Relaxed point defects in KGaSe2 (C2/c)

Each is one defect in a periodic cell, named by the atoms that it adds and removes. Nearby atoms may have rearranged, and its site needn't be the most stable one. Unless it was free, the lattice is the bulk crystal's, which may come from another functional.

One interstitial Ga atom (Ga17K16Se32, charge +2, atomic moments summing to 0.7 μB), loosely relaxed in r2SCAN:
65
Lattice="0 -10.9578 0 -10.9581 0 -0.0009 2.7384 0 -15.2593" pbc="T T T"
Se -3.686 -8.758 -14.267
Se -0.629 -6.187 -14.206
Se 2.439 -3.845 -14.182
K 0.408 -1.489 -14.174
Se -6.38 -0.595 -14.243
Ga -2.197 -10.704 -13.836
K 2.105 -8.882 -13.614
K -3.248 -3.68 -13.626
K -6.185 -6.151 -13.449
Ga -2.063 -7.477 -12.79
Ga -5.126 -10.191 -12.745
Ga 0.809 -4.905 -12.695
Ga -7.428 -2.205 -12.729
Se -0.708 -9.28 -11.922
Se -3.476 -0.778 -11.809
Se -0.689 -3.404 -11.569
Se -8.839 -0.69 -11.492
Se -6.363 -8.854 -11.283
Se -8.919 -6.365 -11.256
Se -3.32 -6.117 -11.346
Se -5.963 -3.469 -11.345
Ga -2.11 -10.377 -10.251
Ga 0.75 -2.117 -10.151
Ga -4.733 -7.572 -10.051
Ga -7.5 -4.823 -10.037
K -9.266 -9.16 -9.243
K -0.54 -5.842 -9.176
K -3.396 -3.41 -9.199
K -6.291 -0.763 -9.212
Se -0.767 -0.774 -8.798
Se -3.371 -9.054 -8.724
Se -5.999 -6.093 -8.619
Se -8.878 -3.418 -8.611
Se -7.552 -10.184 -6.558
Se 0.72 -7.426 -6.625
Se -2.03 -4.585 -6.459
Se -4.695 -1.926 -6.503
K -4.84 -7.557 -5.956
K 0.571 -2.046 -5.921
K -2.148 -10.341 -5.835
K -7.498 -4.762 -5.838
Ga -0.663 -6.106 -5.154
Ga -8.963 -8.813 -5.115
Ga -6.165 -0.6 -5.119
Ga -3.419 -3.273 -4.949
Se -2.171 -7.468 -3.904
Se 0.609 -10.306 -3.824
Se -4.88 -10.063 -3.767
Se -7.462 -7.475 -3.782
Se -10.266 -4.653 -3.81
Se -7.653 -1.969 -3.829
Se -4.767 -4.729 -3.596
Se -2.025 -1.977 -3.463
Ga -0.726 -8.795 -2.517
Ga -8.934 -6.124 -2.47
Ga -6.249 -3.28 -2.406
Ga -3.559 -0.501 -2.369
K -7.697 -10.184 -1.803
K -4.799 -7.442 -1.705
K -1.874 -4.984 -1.709
K -10.117 -2.176 -1.673
Se -2.269 -9.94 -1
Se -10.31 -7.475 -1.013
Se -7.617 -4.693 -0.994
Se -5.073 -1.653 -0.792

Se in place of one K atom (Ga16K15Se33, charge +1), loosely relaxed in r2SCAN:
64
Lattice="0 -10.9578 0 -10.9581 0 -0.0009 2.7384 0 -15.2593" pbc="T T T"
Se 1.985 -3.229 -14.256
Se -0.907 -5.985 -14.216
Se -6.177 -0.732 -14.21
Se -3.87 -8.483 -14.08
K 2.007 -8.961 -13.655
K -6.487 -5.766 -13.736
K -3.399 -3.519 -13.625
K -0.521 -0.766 -13.583
Ga -4.736 -10.369 -12.869
Ga 0.601 -4.635 -12.86
Ga -2.132 -7.42 -12.689
Ga -7.552 -2.04 -12.682
Se -6.15 -8.564 -11.755
Se 1.911 -6.219 -11.682
Se -3.411 -0.804 -11.552
Se -0.647 -8.899 -11.549
Se -0.754 -3.286 -11.442
Se -6.101 -3.471 -11.344
Se -8.795 -0.491 -11.317
Se -3.268 -5.909 -11.143
Ga -7.784 -4.801 -10.279
Ga -2.044 -10.279 -10.198
Ga -4.566 -7.541 -10.111
Ga 0.739 -2.004 -10.062
Se -7.56 -8.732 -9.753
K -0.412 -6.252 -9.3
K -6.153 -0.737 -9.196
K -3.114 -3.155 -9.149
Se -6.59 -6.675 -8.883
Se -3.591 -9.152 -8.687
Se -0.743 -0.685 -8.683
Se -8.991 -3.551 -8.63
Se 0.659 -7.679 -6.601
Se -2.165 -4.962 -6.584
Se -4.946 -2.288 -6.583
Se -7.634 -10.402 -6.535
K -4.778 -7.561 -5.91
K 0.768 -1.957 -5.936
K -1.91 -10.189 -5.849
K -7.519 -4.808 -5.8
Ga -0.664 -6.268 -5.165
Ga -8.93 -8.96 -5.09
Ga -3.463 -3.518 -5.11
Ga -6.193 -0.775 -5.133
Se -4.783 -10.237 -3.904
Se 0.662 -4.735 -3.87
Se -7.448 -7.587 -3.784
Se -2.16 -7.541 -3.777
Se -1.985 -2.101 -3.849
Se -10.258 -10.395 -3.681
Se -4.776 -4.942 -3.689
Se -7.636 -2.086 -3.739
Ga -0.691 -8.885 -2.455
Ga -8.946 -6.198 -2.516
Ga -3.459 -0.729 -2.528
Ga -6.145 -3.422 -2.439
K -7.463 -10.318 -1.706
K -2.005 -4.847 -1.721
K -10.26 -2.115 -1.71
K -4.767 -7.643 -1.631
Se -2.148 -10.246 -1.062
Se -7.572 -4.81 -1.057
Se -10.325 -7.493 -0.99
Se -4.84 -1.988 -0.982

Se in place of one K atom (Ga16K15Se33, charge -1), loosely relaxed in r2SCAN:
64
Lattice="0 -10.9578 0 -10.9581 0 -0.0009 2.7384 0 -15.2593" pbc="T T T"
Se -3.636 -8.702 -14.352
Se -0.661 -6.176 -14.255
Se 1.951 -3.329 -14.297
Se -6.361 -0.515 -14.263
K -3.408 -3.45 -13.593
K 2.037 -8.874 -13.549
K -6.136 -6.149 -13.544
K -0.604 -0.786 -13.549
Ga -2.118 -7.549 -12.859
Ga -4.901 -10.133 -12.846
Ga 0.705 -4.778 -12.799
Ga -7.648 -1.988 -12.803
Se -0.673 -8.979 -11.62
Se -3.535 -0.72 -11.628
Se -6.35 -8.802 -11.481
Se -8.889 -6.218 -11.476
Se -3.403 -6.066 -11.476
Se -0.805 -3.47 -11.468
Se -6.135 -3.342 -11.523
Se 1.982 -0.553 -11.417
Ga -2.177 -10.241 -10.261
Ga -4.844 -7.49 -10.176
Ga -7.56 -4.724 -10.159
Ga 0.653 -2.085 -10.169
K -0.576 -6.582 -9.352
K -6.307 -0.445 -9.391
K -3.475 -3.474 -9.343
Se -0.98 -0.85 -8.817
Se -3.536 -8.928 -8.75
Se -6.038 -5.955 -8.717
Se -8.945 -3.408 -8.663
Se 0.167 -9.487 -7.706
Se -2.059 -4.902 -6.631
Se -4.714 -2.055 -6.589
Se -7.293 -10.15 -6.478
Se 1.057 -7.415 -6.518
K 1.015 -1.445 -6.194
K -4.823 -7.557 -6.017
K -2.309 -10.494 -5.942
K -7.429 -4.698 -5.94
Ga -0.608 -6.193 -5.173
Ga -3.349 -3.468 -5.152
Ga -6.028 -0.679 -5.092
Ga -8.708 -8.884 -4.979
Se -2.067 -7.628 -3.939
Se -10.183 -4.678 -3.931
Se -4.727 -4.915 -3.803
Se -1.854 -2.113 -3.83
Se -7.527 -2.049 -3.818
Se -10.101 -10.312 -3.658
Se -4.704 -10.225 -3.687
Se -7.327 -7.511 -3.589
Ga -0.62 -8.86 -2.465
Ga -8.919 -6.116 -2.465
Ga -6.081 -3.431 -2.487
Ga -3.302 -0.768 -2.455
K -1.963 -4.856 -1.758
K -10.151 -2.14 -1.675
K -7.366 -10.425 -1.646
K -4.594 -7.625 -1.639
Se -1.965 -10.291 -1.025
Se -10.444 -7.301 -1.002
Se -7.599 -4.652 -1.038
Se -4.672 -2.142 -1.001

Se in place of one K atom (Ga16K15Se33, charge -3), loosely relaxed in r2SCAN:
64
Lattice="0 -10.9578 0 -10.9581 0 -0.0009 2.7384 0 -15.2593" pbc="T T T"
Se -3.326 -9.054 -14.364
Se 2.119 -3.497 -14.347
Se -0.557 -6.302 -14.243
Se -6.209 -0.642 -14.237
K -3.591 -3.245 -13.58
K 1.962 -8.815 -13.463
K -6.333 -5.967 -13.54
K -0.855 -0.544 -13.53
Ga -4.811 -10.185 -12.817
Ga -2.087 -7.609 -12.835
Ga 0.724 -4.775 -12.822
Ga -7.654 -2.028 -12.822
Se -6.263 -8.77 -11.572
Se -3.464 -6.049 -11.621
Se -0.807 -3.407 -11.575
Se 1.913 -0.58 -11.537
Se -0.668 -8.884 -11.412
Se 2.036 -6.191 -11.422
Se -6.162 -3.298 -11.428
Se -3.55 -0.706 -11.415
Ga -4.818 -7.442 -10.188
Ga 0.58 -2.023 -10.15
Ga -2.128 -10.242 -10.091
Ga -7.581 -4.718 -10.107
K -0.565 -6.284 -9.374
K -6.565 -0.282 -9.324
K -3.474 -3.42 -9.241
Se -9.069 -9.08 -9.041
Se -3.478 -8.802 -8.677
Se -5.981 -5.899 -8.706
Se -9.003 -3.381 -8.667
Se -1.033 -0.942 -8.687
Se 0.911 -7.917 -7.099
Se -2.014 -4.875 -6.59
Se -4.848 -2 -6.545
Se -7.385 -10.376 -6.356
K 0.853 -1.843 -5.986
K -1.972 -10.11 -5.905
K -4.9 -7.641 -5.947
K -7.628 -4.785 -5.888
Ga -3.388 -3.447 -5.264
Ga -8.936 -8.879 -5.23
Ga -0.421 -6.426 -5.169
Ga -6.08 -0.72 -4.891
Se -7.502 -7.489 -3.87
Se -4.783 -4.9 -3.909
Se -1.935 -2.049 -3.918
Se 0.669 -10.307 -3.824
Se -2.229 -7.534 -3.605
Se -10.262 -4.601 -3.636
Se -4.737 -10.222 -3.535
Se -7.552 -2.075 -3.549
Ga -0.708 -8.889 -2.422
Ga -8.916 -6.128 -2.448
Ga -6.038 -3.519 -2.406
Ga -3.304 -0.791 -2.395
K -2.068 -4.778 -1.812
K -7.72 -10.078 -1.743
K -4.919 -7.389 -1.659
K -10.352 -1.931 -1.676
Se -10.177 -7.609 -0.962
Se -7.316 -5.003 -0.957
Se -1.807 -10.503 -0.937
Se -4.496 -2.343 -0.943

Se in place of one K atom (Ga16K15Se33, charge -2, atomic moments summing to 0.6 μB), relaxed in r2SCAN:
64
Lattice="0 -10.9578 0 -10.9581 0 -0.0009 2.7384 0 -15.2593" pbc="T T T"
Se -3.358 -8.987 -14.366
Se 2.07 -3.417 -14.37
Se -0.597 -6.263 -14.266
Se -6.215 -0.624 -14.227
K -3.577 -3.294 -13.571
K 2.005 -8.872 -13.47
K -6.247 -6.021 -13.546
K -0.816 -0.607 -13.53
Ga 0.721 -4.759 -12.862
Ga -4.8 -10.17 -12.82
Ga -2.074 -7.589 -12.843
Ga -7.65 -2.024 -12.818
Se -6.253 -8.748 -11.576
Se -3.401 -6.051 -11.579
Se -0.81 -3.435 -11.574
Se -0.637 -8.928 -11.49
Se -8.879 -6.201 -11.537
Se 1.924 -0.584 -11.521
Se -6.165 -3.305 -11.447
Se -3.542 -0.712 -11.44
Ga -4.783 -7.446 -10.188
Ga 0.604 -2.074 -10.183
Ga -2.111 -10.242 -10.141
Ga -7.569 -4.76 -10.142
K -6.578 -0.176 -9.359
K -0.321 -6.461 -9.349
K -3.449 -3.391 -9.311
Se -8.797 -8.691 -9.061
Se -3.448 -8.83 -8.691
Se -5.886 -5.831 -8.744
Se -9.032 -3.472 -8.692
Se -0.952 -0.893 -8.729
Se 0.605 -7.589 -6.5
Se -2.063 -4.888 -6.548
Se -4.845 -2.041 -6.549
Se -7.508 -10.349 -6.416
K -4.964 -7.66 -6.046
K -7.556 -4.814 -5.955
K 0.829 -1.885 -6.034
K -1.998 -10.193 -5.929
Ga -3.435 -3.438 -5.176
Ga -8.936 -8.915 -5.106
Ga -0.695 -6.22 -5.029
Ga -6.136 -0.722 -4.961
Se -4.783 -4.936 -3.855
Se -1.931 -2.09 -3.863
Se -10.279 -10.383 -3.754
Se -7.45 -7.549 -3.791
Se -2.197 -7.55 -3.679
Se -10.274 -4.7 -3.745
Se -4.751 -10.235 -3.627
Se -7.579 -2.107 -3.623
Ga -8.915 -6.201 -2.454
Ga -0.681 -8.919 -2.42
Ga -6.066 -3.511 -2.413
Ga -3.341 -0.786 -2.41
K -7.625 -10.207 -1.701
K -2.077 -4.792 -1.718
K -10.288 -2.017 -1.656
K -4.865 -7.451 -1.646
Se -1.91 -10.421 -0.961
Se -10.245 -7.572 -0.967
Se -7.429 -4.932 -0.991
Se -4.57 -2.29 -0.951

Se in place of one Ga atom (Ga15K16Se33, charge +1), relaxed in r2SCAN:
64
Lattice="0 -10.9578 0 -10.9581 0 -0.0009 2.7384 0 -15.2593" pbc="T T T"
Se -3.463 -8.876 -14.251
Se -0.686 -6.162 -14.191
Se 2.092 -3.466 -14.248
Se -6.165 -0.687 -14.194
K 2.007 -8.944 -13.507
K -6.172 -6.158 -13.528
K -3.391 -3.39 -13.512
K -0.688 -0.683 -13.508
Ga -4.791 -10.247 -12.761
Ga -2.087 -7.544 -12.765
Ga 0.711 -4.783 -12.758
Ga -7.541 -2.087 -12.762
Se -0.608 -8.904 -11.454
Se -0.768 -3.418 -11.451
Se -6.265 -8.889 -11.445
Se -8.893 -6.256 -11.438
Se -3.444 -6.071 -11.446
Se -6.066 -3.435 -11.438
Se -3.423 -0.762 -11.449
Se 2.048 -0.615 -11.449
Ga -2.067 -10.255 -10.125
Ga -4.789 -7.546 -10.119
Ga -7.542 -4.78 -10.116
Ga 0.695 -2.073 -10.116
K -0.695 -6.164 -9.397
K -6.166 -0.684 -9.391
K -8.914 -8.913 -9.317
K -3.42 -3.422 -9.308
Se -3.419 -8.899 -8.653
Se -6.169 -6.166 -8.67
Se -0.684 -0.675 -8.68
Se -8.905 -3.428 -8.645
Se -7.467 -10.197 -6.603
Se 0.744 -7.465 -6.607
Se -1.987 -4.738 -6.592
Se -4.794 -2.049 -6.623
K -2.126 -10.347 -5.96
K -4.76 -7.516 -6.035
K -7.478 -4.739 -5.953
K 0.685 -2.018 -6.039
Ga -8.955 -8.935 -5.192
Ga -0.719 -6.216 -5.178
Ga -3.431 -3.406 -5.158
Ga -6.151 -0.686 -5.162
Se 0.677 -10.393 -3.86
Se -4.804 -10.175 -3.825
Se -7.441 -7.602 -3.806
Se -2.169 -7.543 -3.839
Se -4.784 -4.881 -3.832
Se 0.612 -4.698 -3.795
Se -1.953 -2.068 -3.824
Se -7.631 -2.037 -3.84
Ga -0.751 -8.982 -2.555
Ga -6.085 -3.332 -2.552
Ga -3.437 -0.702 -2.498
Se -8.928 -6.187 -2.397
K -7.472 -10.387 -1.663
K -2.186 -4.713 -1.656
K -4.71 -7.583 -1.599
K -10.322 -1.968 -1.6
Se -2.077 -10.301 -1.051
Se -10.41 -7.723 -0.978
Se -7.403 -4.627 -1.002
Se -4.779 -2.032 -1.02

K in place of one Se atom (Ga16K17Se31, charge +1), relaxed in r2SCAN:
64
Lattice="0 -10.9578 0 -10.9581 0 -0.0009 2.7384 0 -15.2593" pbc="T T T"
Se -0.973 -5.999 -14.305
Se -3.731 -8.948 -14.243
K 1.438 -8.108 -14.247
Se 2.114 -3.658 -14.173
Se -6.805 -0.444 -13.778
K -1.052 -0.553 -13.738
K -3.419 -3.524 -13.627
K -6.191 -6.23 -13.518
Ga -2.285 -7.526 -12.936
Ga 0.596 -4.859 -12.764
Ga -4.957 -10.31 -12.623
Ga -7.953 -2.212 -12.389
Se -0.699 -8.852 -11.768
K 2.048 -10.105 -11.502
Se -3.437 -6.069 -11.454
Se -0.761 -3.391 -11.48
Se 2.049 -6.363 -11.427
Se -6.081 -3.414 -11.432
Se -3.424 -0.811 -11.43
Se -6.159 -8.858 -11.135
Ga 1.124 -2.197 -10.535
Ga -1.892 -10.298 -10.258
Ga -7.45 -4.851 -10.125
Ga -4.579 -7.526 -9.955
K -0.677 -6.227 -9.389
K -3.44 -3.534 -9.28
K -5.917 -0.66 -9.206
Se -0.033 -0.435 -9.135
Se -3.097 -8.905 -8.652
K -8.321 -8.163 -8.682
Se -8.889 -3.55 -8.721
Se -5.913 -6.018 -8.583
Se -7.634 -10.476 -6.585
Se -4.827 -2.155 -6.591
Se 0.389 -7.787 -6.549
Se -2.093 -4.935 -6.543
K 0.681 -2.099 -6.115
K -1.995 -10.302 -5.864
K -4.568 -7.504 -5.927
K -7.415 -4.652 -5.901
Ga -8.993 -9.012 -5.168
Ga -3.435 -3.486 -5.137
Ga -6.158 -0.768 -5.11
Ga -0.715 -6.264 -5.033
Se -7.456 -7.559 -4.051
Se -1.954 -2.103 -3.873
Se 0.686 -10.516 -3.816
Se -4.804 -10.216 -3.822
Se -4.792 -4.947 -3.808
Se 0.667 -4.75 -3.806
Se -7.649 -2.091 -3.764
Se -2.145 -7.545 -3.562
Ga -8.893 -6.265 -2.592
Ga -0.598 -9.011 -2.471
Ga -6.164 -3.477 -2.506
Ga -3.441 -0.763 -2.536
K -7.604 -10.309 -1.764
K -5.044 -7.501 -1.697
K -2.2 -4.629 -1.709
K -10.292 -2.095 -1.51
Se -1.967 -10.469 -1.054
Se -9.97 -7.809 -1.078
Se -7.516 -4.917 -1.098
Se -4.773 -2.146 -1.05

K in place of one Se atom (Ga16K17Se31, charge +3), relaxed in r2SCAN:
64
Lattice="0 -10.9578 0 -10.9581 0 -0.0009 2.7384 0 -15.2593" pbc="T T T"
Se -3.386 -8.824 -14.222
Se -0.388 -6.37 -14.154
Se -6.116 -0.759 -14.14
Se -8.441 -3.896 -13.981
K 2.376 -9.435 -13.934
K -5.723 -6.447 -13.849
K -3.699 -3.163 -13.717
K -0.973 -0.282 -13.708
Ga 0.304 -4.29 -13.359
Ga -4.809 -10.158 -12.778
Ga -2.07 -7.458 -12.699
Ga -7.479 -2.086 -12.627
Se -0.95 -3.198 -11.783
Se -6.35 -8.764 -11.514
K 2.036 -6.535 -11.493
Se -3.44 -0.627 -11.453
Se -0.518 -8.792 -11.395
Se -3.429 -5.94 -11.427
Se -8.902 -0.626 -11.429
Se -5.924 -3.285 -11.178
Ga 0.601 -2.085 -10.268
Ga -4.802 -7.463 -10.176
Ga -2.063 -10.171 -10.118
Ga -7.193 -4.331 -9.583
K -3.163 -3.176 -9.202
K -5.927 -0.312 -9.227
K -9.243 -9.423 -8.962
K -1.135 -6.492 -9.03
Se 1.572 -3.895 -8.922
Se -0.764 -0.769 -8.751
Se -3.501 -8.857 -8.667
Se -6.488 -6.382 -8.726
Se -4.962 -2.2 -6.654
Se 0.866 -7.409 -6.6
Se -2.015 -4.728 -6.592
Se -7.501 -10.262 -6.492
K -2.1 -10.327 -5.855
K -4.942 -7.632 -5.887
K 0.756 -2.044 -5.95
K -7.566 -4.842 -5.747
Ga -0.63 -6.138 -5.171
Ga -3.49 -3.45 -5.163
Ga -8.902 -8.863 -5.059
Ga -6.163 -0.773 -5.104
Se -2.149 -7.542 -3.966
Se -1.972 -2.08 -3.907
Se 0.682 -10.358 -3.797
Se -4.812 -10.266 -3.788
Se -4.793 -4.948 -3.822
Se 0.675 -4.657 -3.819
Se -7.456 -7.559 -3.655
Se -7.604 -2.058 -3.707
Ga -0.704 -8.845 -2.566
Ga -8.974 -6.138 -2.467
Ga -6.091 -3.452 -2.472
Ga -3.422 -0.783 -2.524
K -2.028 -4.849 -1.87
K -7.532 -10.3 -1.741
K -4.664 -7.609 -1.725
K -10.32 -2.078 -1.669
Se -2.11 -10.244 -1.14
Se -7.597 -4.711 -1.052
Se -10.472 -7.389 -1.018
Se -4.573 -2.26 -0.969

K in place of one Se atom (Ga16K17Se31, charge -1), relaxed in r2SCAN:
64
Lattice="0 -10.9578 0 -10.9581 0 -0.0009 2.7384 0 -15.2593" pbc="T T T"
Se 1.689 -2.651 -14.473
K -8.323 -10.248 -14.295
Se -3.302 -9.011 -14.174
Se -0.909 -5.873 -14.188
Se -5.747 -0.978 -14.062
K -5.531 -6.518 -13.76
K -3.414 -3.39 -13.425
K -0.801 -0.578 -13.372
K 1.859 -7.221 -13.071
Ga -1.995 -7.467 -12.79
Ga -7.591 -2.209 -12.811
Ga -4.71 -10.257 -12.615
Ga 0.812 -4.365 -12.519
Se -6.409 -3.916 -11.7
Se -6.278 -8.795 -11.489
Se -0.481 -8.784 -11.452
Se -3.391 -6.094 -11.405
Se -8.785 -0.615 -11.37
Se -0.98 -3.134 -11.207
Se -3.437 -0.652 -11.117
Ga -8.154 -5.38 -10.384
Ga -1.943 -10.099 -9.969
Ga -4.797 -7.483 -10.014
Ga 0.693 -1.98 -9.977
K -0.591 -5.964 -9.379
K -8.748 -8.816 -9.252
K -3.809 -3.71 -9.276
K -6.446 -1.245 -9.308
Se -8.95 -3.482 -8.652
Se -3.256 -8.672 -8.563
Se -6.115 -6.133 -8.586
Se -0.354 -0.275 -8.554
Se -1.909 -4.576 -6.578
Se -4.6 -1.846 -6.61
Se -7.605 -10.254 -6.534
Se 0.69 -7.532 -6.542
K -4.97 -7.641 -5.978
K -7.686 -4.943 -5.967
K 0.62 -2.083 -6.006
K -2.084 -10.259 -5.872
Ga -0.689 -6.116 -5.159
Ga -6.13 -0.647 -5.176
Ga -3.372 -3.307 -5.115
Ga -8.985 -8.922 -5.028
Se -2.209 -7.417 -3.86
Se -4.787 -4.832 -3.915
Se -7.604 -2.075 -3.94
Se -4.853 -10.139 -3.796
Se 0.655 -4.702 -3.759
Se -7.508 -7.604 -3.654
Se -1.948 -1.99 -3.674
Se 0.619 -10.329 -3.608
Ga -6.135 -3.386 -2.563
Ga -0.819 -8.771 -2.462
Ga -8.971 -6.169 -2.429
Ga -3.501 -0.638 -2.449
K -7.353 -10.454 -1.648
K -4.829 -7.401 -1.595
K -2.128 -4.678 -1.607
K -9.937 -2.296 -1.621
Se -2.454 -9.897 -1.057
Se -7.527 -4.742 -1.083
Se -4.861 -2.032 -1.016
Se -10.442 -7.413 -0.909

K in place of one Se atom (Ga16K17Se31, charge +2, atomic moments summing to 0.6 μB), loosely relaxed in r2SCAN:
64
Lattice="0 -10.9578 0 -10.9581 0 -0.0009 2.7384 0 -15.2593" pbc="T T T"
Se -3.442 -8.837 -14.217
Se -0.497 -6.31 -14.21
Se 2.477 -3.849 -14.087
Se -6.118 -0.74 -14.125
K 2.279 -9.325 -13.831
K -5.837 -6.378 -13.763
Ga -0.008 -3.891 -13.757
K -0.937 -0.326 -13.67
K -3.614 -3.217 -13.635
Ga -4.824 -10.166 -12.75
Ga -2.069 -7.435 -12.766
Ga -7.534 -2.134 -12.709
K 1.697 -6.017 -11.594
Se -6.37 -8.787 -11.458
Se 2.01 -0.676 -11.471
Se -0.512 -8.761 -11.422
Se -3.467 -5.984 -11.427
Se -0.75 -3.63 -11.42
Se -3.4 -0.64 -11.449
Se -5.988 -3.378 -11.242
Ga 0.621 -2.122 -10.2
Ga -2.012 -10.168 -10.122
Ga -4.801 -7.495 -10.146
Ga -7.121 -4.32 -9.49
K -5.948 -0.391 -9.271
K -3.134 -3.14 -9.224
K -9.088 -9.299 -9.108
K -1.118 -6.439 -9.104
Se -3.471 -8.882 -8.658
Se -6.418 -6.376 -8.652
Se -9.205 -3.729 -8.667
Se -0.684 -0.689 -8.709
Se -4.973 -2.227 -6.653
Se 0.794 -7.495 -6.626
Se -2.047 -4.802 -6.589
Se -7.524 -10.311 -6.522
K -2.043 -10.301 -5.882
K -4.883 -7.635 -5.896
K 0.791 -1.996 -5.921
K -7.555 -4.852 -5.757
Ga -0.634 -6.186 -5.165
Ga -3.487 -3.472 -5.175
Ga -8.908 -8.891 -5.095
Ga -6.165 -0.78 -5.109
Se -2.138 -7.577 -3.919
Se -1.971 -2.09 -3.934
Se -10.254 -10.385 -3.795
Se -4.8 -10.261 -3.819
Se -4.782 -4.964 -3.824
Se 0.688 -4.697 -3.831
Se -7.444 -7.588 -3.716
Se -7.609 -2.065 -3.705
Ga -0.672 -8.881 -2.538
Ga -8.947 -6.179 -2.482
Ga -6.103 -3.478 -2.485
Ga -3.416 -0.783 -2.549
K -1.999 -4.884 -1.835
K -7.542 -10.291 -1.716
K -4.694 -7.614 -1.683
K -10.324 -2.083 -1.631
Se -2.06 -10.311 -1.136
Se -7.54 -4.794 -1.056
Se -10.396 -7.459 -1.014
Se -4.629 -2.219 -1.01

Ga in place of one Se atom (Ga17K16Se31, charge +1), relaxed in r2SCAN:
64
Lattice="0 -10.9578 0 -10.9581 0 -0.0009 2.7384 0 -15.2593" pbc="T T T"
Se -5.818 -0.851 -14.368
Se -3.293 -8.972 -14.236
Se -0.638 -6.17 -14.118
Se 1.713 -2.917 -13.854
K 1.839 -8.588 -13.722
K -5.864 -6.483 -13.688
K -3.246 -3.567 -13.723
K -0.898 -0.565 -13.627
Ga -4.715 -10.314 -12.816
Ga -7.092 -2.075 -12.792
Ga -1.97 -7.652 -12.699
Ga 0.611 -4.697 -12.617
Se -5.829 -3.777 -11.764
Se -6.354 -9.023 -11.565
Se -3.419 -6.238 -11.433
Se 2.011 -6.199 -11.413
Ga -8.809 -1.21 -11.37
Se -3.445 -0.822 -11.429
Se -0.524 -9.052 -11.33
Se -1.028 -3.62 -11.226
Ga -7.448 -4.74 -10.282
Ga -4.885 -7.648 -10.176
Ga -2.16 -10.306 -10.055
Ga 0.241 -1.947 -10.136
K -0.874 -6.365 -9.286
K -8.724 -8.623 -9.177
K -3.632 -3.58 -9.221
K -5.914 -0.501 -9.233
Se -8.527 -2.897 -9.106
Se -6.217 -6.183 -8.752
Se -3.57 -8.968 -8.635
Se -1.028 -0.817 -8.496
Se -7.611 -10.34 -6.589
Se 0.562 -7.567 -6.595
Se -2.093 -4.835 -6.57
Se -4.926 -2.144 -6.587
K -7.481 -4.649 -5.958
K 0.802 -1.99 -6.03
K -4.712 -7.417 -5.948
K -2.015 -10.122 -5.821
Ga -8.953 -8.886 -5.173
Ga -0.699 -6.148 -5.08
Ga -3.446 -3.402 -5.145
Ga -6.175 -0.697 -5.11
Se -7.445 -7.483 -3.949
Se -1.938 -2.015 -3.917
Se -10.263 -10.355 -3.806
Se -4.797 -10.155 -3.837
Se -4.779 -4.872 -3.794
Se 0.681 -4.65 -3.83
Se -2.142 -7.459 -3.678
Se -7.644 -1.998 -3.721
Ga -8.897 -6.151 -2.572
Ga -3.412 -0.689 -2.554
Ga -0.639 -8.881 -2.467
Ga -6.138 -3.389 -2.487
K -7.553 -10.144 -1.788
K -4.853 -7.448 -1.665
K -2.082 -4.651 -1.646
K -10.38 -1.989 -1.608
Se -2.006 -10.317 -1.062
Se -7.525 -4.81 -1.086
Se -4.678 -2.101 -1.052
Se -10.168 -7.551 -1.044

Ga in place of one Se atom (Ga17K16Se31, charge +3), relaxed in r2SCAN:
64
Lattice="0 -10.9578 0 -10.9581 0 -0.0009 2.7384 0 -15.2593" pbc="T T T"
Se 2.381 -3.654 -14.255
Se -3.466 -8.813 -14.229
Se -6.084 -0.761 -14.152
Se -0.432 -6.321 -14.118
K 2.448 -9.407 -13.907
K -6.026 -6.262 -13.665
K -3.69 -3.198 -13.687
K -0.932 -0.315 -13.701
Ga 0.267 -4.121 -13.458
Ga -4.825 -10.172 -12.745
Ga -2.207 -7.48 -12.704
Ga -7.523 -2.052 -12.699
Ga 1.159 -6.729 -11.953
Se -0.894 -3.316 -11.659
Se -6.351 -8.822 -11.458
Se -0.56 -8.792 -11.464
Se -3.414 -0.657 -11.462
Se 2.031 -0.605 -11.459
Se -3.467 -5.962 -11.383
Se -6.088 -3.453 -11.333
Ga 0.645 -2.065 -10.227
Ga -2.078 -10.232 -10.057
Ga -4.831 -7.511 -10.135
Ga -7.384 -4.557 -9.755
K -3.239 -3.214 -9.183
K -5.998 -0.471 -9.246
K -8.977 -9.138 -9.099
K -1.077 -6.442 -9.013
Se -9.355 -3.785 -8.791
Se -6.415 -6.375 -8.657
Se -0.681 -0.706 -8.72
Se -3.468 -8.871 -8.645
Se 0.832 -7.464 -6.61
Se -1.943 -4.679 -6.562
Se -4.855 -2.103 -6.596
Se -7.509 -10.337 -6.504
K -4.899 -7.663 -5.86
K 0.814 -1.994 -5.91
K -2.095 -10.34 -5.84
K -7.487 -4.785 -5.768
Ga -0.588 -6.143 -5.161
Ga -8.886 -8.891 -5.101
Ga -3.423 -3.406 -5.132
Ga -6.124 -0.745 -5.049
Se -2.111 -7.539 -3.938
Se -10.253 -10.36 -3.814
Se -4.73 -4.917 -3.819
Se -10.205 -4.679 -3.812
Se -1.926 -2.059 -3.843
Se -4.787 -10.26 -3.692
Se -7.421 -7.578 -3.74
Se -7.537 -2.052 -3.629
Ga -0.666 -8.855 -2.56
Ga -8.884 -6.168 -2.475
Ga -3.373 -0.781 -2.451
Ga -6.033 -3.479 -2.421
K -1.938 -4.87 -1.897
K -7.581 -10.221 -1.731
K -4.704 -7.562 -1.731
K -10.294 -1.977 -1.73
Se -2.053 -10.231 -1.093
Se -10.354 -7.457 -1.032
Se -7.414 -4.892 -1.01
Se -4.51 -2.299 -0.893
